Relaxed surfaces of SiO2 (Fd-3m)

Miller indices refer to the conventional cell with roughly a = 7.4 Å. A slab's termination, or an adsorbate's site, needn't be the most stable one. Unless it was free, the lattice is the bulk crystal's, which may come from another functional.

A (111) slab (32 O and 16 Si atoms), relaxed in r2SCAN with the first 30 atoms held:
48
Lattice="5.2337 0 0 0 9.065 0 0 0 30.8132" pbc="T T F"
O 3.925 0.755 11.133
O 0 3.022 11.133
O 2.617 3.022 11.133
O 1.308 5.288 11.133
O 0 7.554 11.133
O 2.617 7.554 11.133
Si 3.925 2.266 11.667
Si 1.308 6.799 11.667
O 3.925 2.266 13.27
O 1.308 6.799 13.27
Si 3.925 2.266 14.872
Si 1.308 6.799 14.872
O 0 1.511 15.407
O 2.617 1.511 15.407
O 3.925 3.777 15.407
O 0 6.043 15.407
O 2.617 6.043 15.407
O 1.308 8.31 15.407
Si 1.308 0.755 15.941
Si 3.925 5.288 15.941
O 1.308 0.755 17.543
O 3.925 5.288 17.543
Si 1.308 0.755 19.146
Si 3.925 5.288 19.146
O 0 0 19.68
O 2.617 0 19.68
O 1.308 2.266 19.68
O 0 4.533 19.68
O 2.617 4.533 19.68
O 3.925 6.799 19.68
O 3.777 7.493 6.306
Si 4.019 7.131 7.751
O 0.249 6.317 8.131
Si 1.485 5.449 8.425
O 2.962 5.915 8.382
O 1.282 3.961 8.986
O 3.953 8.249 8.969
Si 1.306 3.763 10.618
Si 3.928 8.307 10.561
Si 3.923 8.324 20.196
Si 1.311 3.779 20.252
O 1.336 3.839 21.844
O 3.899 8.126 21.827
O 0.344 6.173 22.434
Si 4.101 6.638 22.389
O 2.865 5.772 22.684
Si 1.401 4.955 23.063
O 1.16 4.591 24.507

A (111) slab (16 O and 8 Si atoms), relaxed in r2SCAN with the first 12 atoms held:
24
Lattice="5.2337 0 0 -2.6169 4.5325 0 0 0 29.2107" pbc="T T F"
O 3.925 0.755 11.133
Si 3.925 0.755 12.736
O 0 0 13.27
O 2.617 0 13.27
O -1.308 2.266 13.27
Si -1.308 3.777 13.804
O -1.308 3.777 15.407
Si -1.308 3.777 17.009
O 1.308 0.755 17.543
O 0 3.022 17.543
O 2.617 3.022 17.543
Si 1.308 2.266 18.077
O 1.308 2.266 6.829
Si 1.308 2.266 8.431
O 0.009 1.516 9.028
O 2.608 1.516 9.028
O 1.308 3.767 9.028
Si 3.925 0.755 9.516
O 1.308 2.266 19.692
Si 1.308 2.266 21.283
O 0.003 1.512 21.839
O 2.614 1.512 21.839
O 1.308 3.774 21.839
Si 3.925 0.755 22.376

A (100) slab (16 O and 8 Si atoms), relaxed in r2SCAN:
24
Lattice="5.2337 0 0 0 5.2337 0 0 0 28.5232" pbc="T T F"
O 1.308 0.65 7.826
Si 1.308 2.043 8.413
O 0.021 2.885 8.854
O 2.596 2.885 8.854
Si 3.925 2.741 9.756
O 3.925 1.29 10.456
O 3.925 3.899 10.871
Si 3.925 0.119 11.557
O 0 0.279 12.473
O 2.617 0.279 12.473
Si 1.308 0.073 13.377
O 1.308 3.809 13.982
O 1.308 1.193 14.541
Si 1.308 2.69 15.146
O 0 2.896 16.05
O 2.617 2.896 16.05
Si 3.925 2.736 16.966
O 3.925 1.282 17.652
O 3.925 3.907 18.067
Si 3.925 0.124 18.767
O 0.021 0.268 19.669
O 2.596 0.268 19.669
Si 1.308 4.66 20.11
O 1.308 3.267 20.697

A (110) slab (20 O and 10 Si atoms), relaxed in r2SCAN:
30
Lattice="5.2337 0 0 0 7.4016 0 0 0 26.8043" pbc="T T F"
O 3.925 5.887 6.963
Si 3.925 4.812 8.028
O 2.664 3.668 8.065
O 5.187 3.668 8.065
Si 1.308 3.082 8.497
O 1.308 1.863 9.486
O 3.925 5.264 9.619
Si 3.925 6.381 10.749
O 2.623 7.34 10.702
O 5.228 7.34 10.702
Si 1.308 0.842 10.771
O 1.308 1.768 12.089
O 3.925 5.569 12.137
Si 1.308 2.709 13.402
O 2.62 3.641 13.402
O 5.231 3.641 13.402
Si 3.925 4.593 13.402
O 1.308 1.768 14.715
O 3.925 5.569 14.668
Si 1.308 0.842 16.033
Si 3.925 6.381 16.055
O 2.623 7.34 16.103
O 5.228 7.34 16.103
O 3.925 5.264 17.185
O 1.308 1.863 17.319
Si 1.308 3.082 18.307
O 2.664 3.668 18.74
O 5.187 3.668 18.74
Si 3.925 4.812 18.776
O 3.925 5.887 19.842

A (311) slab (40 O and 20 Si atoms), relaxed in r2SCAN with the first 22 atoms held:
60
Lattice="9.065 0 0 3.0217 10.0218 0 0 0 24.8783" pbc="T T F"
Si 2.266 3.417 10.486
Si 3.777 8.427 10.486
O 1.511 2.278 11.323
O 6.043 2.278 11.323
O 2.266 4.783 11.323
O 3.022 7.289 11.323
O 7.554 7.289 11.323
O 3.777 9.794 11.323
Si 0.755 1.139 12.16
Si 2.266 6.15 12.16
O 8.31 1.594 12.439
O 9.82 6.605 12.439
Si 6.799 2.05 12.718
Si 8.31 7.061 12.718
O 1.511 0.911 13.555
O 6.043 0.911 13.555
O 6.799 3.417 13.555
O 3.022 5.922 13.555
O 7.554 5.922 13.555
O 8.31 8.427 13.555
Si 6.799 4.783 14.392
Si 8.31 9.794 14.392
O 6.029 5.065 6.805
O 10.752 6.249 7.515
Si 6.713 4.808 8.138
O 9.816 8.872 8.111
O 8.398 4.79 8.154
Si 9.846 5.263 8.569
Si 10.72 7.519 8.554
Si 8.518 9.476 8.752
O 6.224 3.409 8.966
O 7.392 8.437 8.973
O 1.556 3.927 9.109
O 2.974 8.32 9.061
O 5.345 0.936 9.188
O 6.452 5.915 9.373
O 9.853 6.605 9.627
Si 5.334 2.498 9.888
Si 6.672 7.331 9.992
O 3.774 2.878 10.126
O 5.308 8.097 10.293
O 5.266 5.115 14.59
O 3.783 0.3 14.763
Si 3.824 5.689 14.917
Si 2.302 0.948 14.966
O 9.805 6.603 15.241
O 4.171 7.242 15.472
O 2.216 2.404 15.559
O 7.621 4.895 15.799
O 9.023 9.274 15.775
O 4.399 9.872 15.901
O 3.124 4.832 16.016
Si 3.577 8.556 16.048
Si 9.024 5.544 16.33
Si 9.674 7.876 16.28
O 11.21 8.454 16.682
Si 2.328 3.578 16.796
O 9.884 4.311 16.817
O 8.887 6.908 17.352
O 2.909 3.033 18.09
